Relaxed structures: P63/mmc CaIn2P2(0001) on P212121 BaSiO3(001)

7 cells of CaIn2P2(0001) on 4 of BaSiO3(001), with [41-50] along [210]; the film is strained by +4.5% and −1.2% in the plane and −0.9% along its normal. The learned potential PET-MAD placed the film on the substrate, for up to three pairs of terminations. DFT then relaxed up to 6 Å on each side of the interface, with the rest of the substrate held and the rest of the film rigid, and the same atoms of each slab alone.

The interface (24 Ba, 21 Ca, 42 In, 72 O, 42 P and 24 Si atoms), relaxed in r2SCAN+rVV10:
225
Lattice="9.1388 5.5765 0 -9.1388 5.5765 0 0 0 56" pbc="T T F"
O -1.097 2.272 7.004
O 3.473 2.272 7.004
O -1.097 7.848 7.004
O 3.473 7.848 7.004
Ba -3.311 3.793 7.294
Ba 1.258 3.793 7.294
Ba 5.828 3.793 7.294
Ba 1.258 9.37 7.294
O -5.672 5.154 7.791
O -1.102 5.154 7.791
O 3.467 5.154 7.791
O 8.037 5.154 7.791
Si -0.798 1.128 8.06
Si -5.368 6.704 8.06
Si -0.798 6.704 8.06
Si 3.771 6.704 8.06
O 0.84 1.173 8.441
O -3.729 6.75 8.441
O 0.84 6.75 8.441
O 5.41 6.75 8.441
O -1.443 1.515 9.57
O -6.013 7.092 9.57
O -1.443 7.092 9.57
O 3.126 7.092 9.57
Si 1.502 1.656 9.889
Si -3.067 7.233 9.889
Si 1.502 7.233 9.889
Si 6.072 7.233 9.889
O -3.364 3.227 10.078
O 1.205 3.227 10.078
O -3.364 8.803 10.078
O 1.205 8.804 10.078
Ba -5.594 4.535 10.744
Ba -1.025 4.535 10.744
Ba 3.545 4.535 10.744
Ba -1.025 10.111 10.744
O -7.98 6.241 11.093
O -3.41 6.241 11.093
O 1.159 6.241 11.093
O 5.729 6.241 11.093
O -1.158 3.43 13.128
O 3.412 3.43 13.128
O -1.158 9.006 13.128
O 3.412 9.006 13.128
Ba 1.054 1.756 13.451
Ba -3.515 7.333 13.451
Ba 1.054 7.333 13.451
Ba 5.624 7.333 13.451
O -5.74 6.024 14.038
O -1.171 6.024 14.038
O 3.398 6.024 14.038
O 7.968 6.024 14.038
Si -6.04 4.471 14.302
Si -1.471 4.471 14.302
Si 3.098 4.471 14.302
Si -1.471 10.048 14.302
O -3.093 4.358 14.67
O 1.476 4.358 14.67
O 6.045 4.358 14.67
O 1.476 9.934 14.67
O -5.378 4.007 15.76
O -0.809 4.007 15.76
O 3.761 4.007 15.76
O -0.809 9.584 15.76
Si -3.756 3.893 16.128
Si 0.814 3.893 16.128
Si 5.383 3.893 16.128
Si 0.814 9.47 16.128
O -3.456 2.341 16.392
O 1.114 2.341 16.392
O -3.456 7.917 16.392
O 1.114 7.917 16.392
Ba -1.231 1.032 16.979
Ba -5.8 6.609 16.979
Ba -1.231 6.609 16.979
Ba 3.339 6.609 16.979
O -8.012 4.935 17.302
O -3.443 4.935 17.302
O 1.127 4.935 17.302
O 5.696 4.935 17.302
O -1.261 2.099 19.339
O -5.407 7.669 19.303
O -1.063 7.622 19.44
O 3.45 7.639 19.437
Ba 1.248 3.791 19.638
Ba 1.233 9.31 19.637
Ba -3.365 3.76 19.653
Ba 5.858 3.758 19.664
O -1.115 5.005 20.248
O 3.464 5.024 20.245
O -5.734 5.107 20.188
O 8.075 5.095 20.243
Si -0.841 1.086 20.498
Si -5.281 6.614 20.494
Si -0.792 6.536 20.584
Si 3.749 6.563 20.581
O 0.787 1.309 20.753
O 0.824 6.539 21.002
O 5.356 6.619 21.008
O -3.721 6.481 21.072
O -6.009 7.192 21.859
O -1.508 1.475 21.995
O 3.081 6.95 22.066
O -1.427 6.957 22.065
Si 1.508 1.672 22.23
Si 1.469 7.166 22.406
Si 6.016 7.256 22.398
O 1.228 8.742 22.419
O 1.222 3.234 22.474
O -3.383 3.255 22.453
Si -3.033 7.133 22.459
O -3.341 8.702 22.455
Ba -5.634 4.553 23.042
Ba -0.87 10.101 23.043
Ba -0.989 4.333 23.127
Ba 3.615 4.385 23.074
O -7.913 6.061 23.229
O -3.308 6.132 23.712
O 1.085 6.263 23.689
O 5.586 6.382 23.687
In -0.452 1.819 25.559
In 3.304 2.4 25.701
In 4.994 6.798 25.775
In -3.155 5.573 25.884
In 0.905 6.231 25.867
In -2.076 9.068 25.894
In -7.307 4.503 25.97
P -4.785 3.645 26.547
P -0.918 4.562 26.635
P 3.096 5.249 26.662
P 0.301 8.369 27.129
P 6.918 5.976 27.151
P 1.564 1.189 27.258
P -3.686 7.571 27.315
Ca -2.642 2.81 28.694
Ca 1.222 3.628 28.689
Ca 2.569 7.582 28.73
Ca 5.099 4.429 28.774
Ca -1.407 6.771 28.813
Ca -0.134 10.754 28.846
Ca -5.366 5.976 28.857
P -0.523 1.994 30.545
P 3.394 2.79 30.545
P -7.051 4.384 30.545
P -3.134 5.18 30.545
P 0.783 5.977 30.545
P 4.699 6.774 30.545
P -1.828 9.163 30.545
In 1.668 1.173 31.697
In -4.86 3.563 31.697
In -0.943 4.36 31.697
In 2.974 5.156 31.697
In 6.89 5.953 31.697
In -3.554 7.546 31.697
In 0.363 8.343 31.697
In 1.666 1.179 34.477
In -4.862 3.569 34.477
In -0.945 4.366 34.477
In 2.972 5.162 34.477
In 6.888 5.959 34.477
In -3.556 7.552 34.477
In 0.361 8.349 34.477
P -0.526 2.001 35.628
P 3.391 2.798 35.628
P -7.053 4.391 35.628
P -3.137 5.188 35.628
P 0.78 5.984 35.628
P 4.697 6.781 35.628
P -1.831 9.171 35.628
Ca -2.703 2.796 37.401
Ca 1.214 3.593 37.401
Ca 5.13 4.389 37.401
Ca -5.314 5.983 37.401
Ca -1.397 6.779 37.401
Ca 2.519 7.576 37.401
Ca -0.092 10.763 37.401
P 1.648 1.206 39.172
P -4.88 3.596 39.172
P -0.963 4.393 39.172
P 2.953 5.189 39.172
P 6.87 5.986 39.172
P -3.575 7.579 39.172
P 0.342 8.376 39.172
In -0.543 2.027 40.327
In 3.373 2.824 40.327
In -7.071 4.417 40.327
In -3.155 5.214 40.327
In 0.762 6.011 40.327
In 4.679 6.807 40.327
In -1.849 9.197 40.327
In -0.543 2.02 43.109
In 3.374 2.816 43.109
In -7.071 4.41 43.109
In -3.154 5.206 43.109
In 0.762 6.003 43.109
In 4.679 6.799 43.109
In -1.849 9.189 43.109
P 1.649 1.199 44.262
P -4.878 3.589 44.262
P -0.962 4.385 44.262
P 2.955 5.182 44.262
P 6.872 5.979 44.262
P -3.573 7.572 44.262
P 0.344 8.369 44.262
Ca -2.692 2.778 46.055
Ca 1.225 3.575 46.055
Ca 5.141 4.371 46.055
Ca -5.303 5.965 46.055
Ca -1.386 6.761 46.055
Ca 2.53 7.558 46.055
Ca -0.081 10.745 46.055
P -0.505 1.971 47.769
P 3.412 2.768 47.769
P -7.033 4.361 47.769
P -3.116 5.158 47.769
P 0.8 5.955 47.769
P 4.717 6.751 47.769
P -1.811 9.141 47.769
In 1.692 1.139 48.997
In -4.836 3.528 48.997
In -0.919 4.325 48.997
In 2.997 5.122 48.997
In 6.914 5.918 48.997
In -3.531 7.512 48.997
In 0.386 8.308 48.997

The strained slab of P63/mmc CaIn2P2(0001) alone (21 Ca, 42 In and 42 P atoms), relaxed in r2SCAN+rVV10:
105
Lattice="9.1388 5.5765 0 -9.1388 5.5765 0 0 0 38.4" pbc="T T F"
In -0.485 1.761 7.347
In -7.267 4.488 7.321
In -1.82 9.182 7.346
In 3.301 2.58 7.758
In 4.753 6.81 8.302
In -3.152 5.198 8.409
In 0.725 6.071 8.386
P -5.003 3.594 8.908
P -0.916 4.253 8.855
P 2.98 5.092 8.855
P -3.586 7.56 9
P 1.587 1.19 9.099
P 6.902 5.931 9.063
P 0.324 8.382 9.069
Ca -0.094 10.733 10.72
Ca -2.643 2.726 10.811
Ca 1.207 3.489 10.78
Ca 5.163 4.323 10.765
Ca -5.404 5.992 10.798
Ca -1.42 6.861 10.859
Ca 2.491 7.658 10.859
P -0.526 1.98 12.579
P 3.39 2.777 12.579
P -7.054 4.371 12.579
P -3.137 5.167 12.579
P 0.779 5.964 12.579
P 4.696 6.76 12.579
P -1.832 9.15 12.579
In 1.664 1.16 13.73
In -4.863 3.55 13.73
In -0.947 4.346 13.73
In 2.97 5.143 13.73
In 6.887 5.94 13.73
In -3.558 7.533 13.73
In 0.359 8.33 13.73
In 1.662 1.166 16.511
In -4.865 3.556 16.511
In -0.949 4.353 16.511
In 2.968 5.149 16.511
In 6.885 5.946 16.511
In -3.56 7.539 16.511
In 0.357 8.336 16.511
P -0.529 1.988 17.662
P 3.388 2.785 17.662
P -7.057 4.378 17.662
P -3.14 5.175 17.662
P 0.776 5.971 17.662
P 4.693 6.768 17.662
P -1.835 9.158 17.662
Ca -2.707 2.783 19.434
Ca 1.21 3.58 19.434
Ca 5.127 4.376 19.434
Ca -5.318 5.97 19.434
Ca -1.401 6.766 19.434
Ca 2.515 7.563 19.434
Ca -0.096 10.75 19.434
P 1.644 1.193 21.206
P -4.884 3.583 21.206
P -0.967 4.38 21.206
P 2.949 5.176 21.206
P 6.866 5.973 21.206
P -3.578 7.566 21.206
P 0.338 8.363 21.206
In -0.547 2.014 22.361
In 3.37 2.811 22.361
In -7.075 4.404 22.361
In -3.158 5.201 22.361
In 0.758 5.997 22.361
In 4.675 6.794 22.361
In -1.853 9.184 22.361
In -0.547 2.006 25.143
In 3.37 2.803 25.143
In -7.074 4.396 25.143
In -3.158 5.193 25.143
In 0.759 5.99 25.143
In 4.675 6.786 25.143
In -1.852 9.176 25.143
P 1.646 1.186 26.296
P -4.882 3.576 26.296
P -0.966 4.372 26.296
P 2.951 5.169 26.296
P 6.868 5.966 26.296
P -3.577 7.559 26.296
P 0.34 8.355 26.296
Ca -2.696 2.765 28.088
Ca 1.221 3.562 28.088
Ca 5.138 4.358 28.088
Ca -5.307 5.952 28.088
Ca -1.39 6.748 28.088
Ca 2.527 7.545 28.088
Ca -0.084 10.731 28.088
P -0.509 1.958 29.803
P 3.408 2.755 29.803
P -7.037 4.348 29.803
P -3.12 5.145 29.803
P 0.797 5.941 29.803
P 4.713 6.738 29.803
P -1.814 9.128 29.803
In 1.688 1.125 31.031
In -4.84 3.515 31.031
In -0.923 4.312 31.031
In 2.993 5.109 31.031
In 6.91 5.905 31.031
In -3.534 7.498 31.031
In 0.382 8.295 31.031
